Relaxed crystal structures

Zr2Mn3Ge (R-3m), relaxed in r2SCAN:
{"group": "R-3m", "cell": {"a": 5.151, "c": 12.929}, "sites": [["Zr", "6c", 0, 0, 0.3765], ["Ge", "3a", 0, 0, 0], ["Mn", "9d", 0.5, 0, 0.5]]}

ZrMnGe (P4/nmm), relaxed in r2SCAN:
{"group": "P4/nmm", "origin": 2, "cell": {"a": 3.862, "c": 7.023}, "sites": [["Zr", "2c", 0.25, 0.25, 0.6525], ["Mn", "2a", 0.75, 0.25, 0], ["Ge", "2c", 0.25, 0.25, 0.2528]]}

ZrMnGe (I4/mmm), relaxed in r2SCAN:
{"group": "I4/mmm", "cell": {"a": 3.839, "c": 14.107}, "sites": [["Zr", "4e", 0, 0, 0.3276], ["Mn", "4c", 0, 0.5, 0], ["Ge", "4e", 0, 0, 0.1283]]}
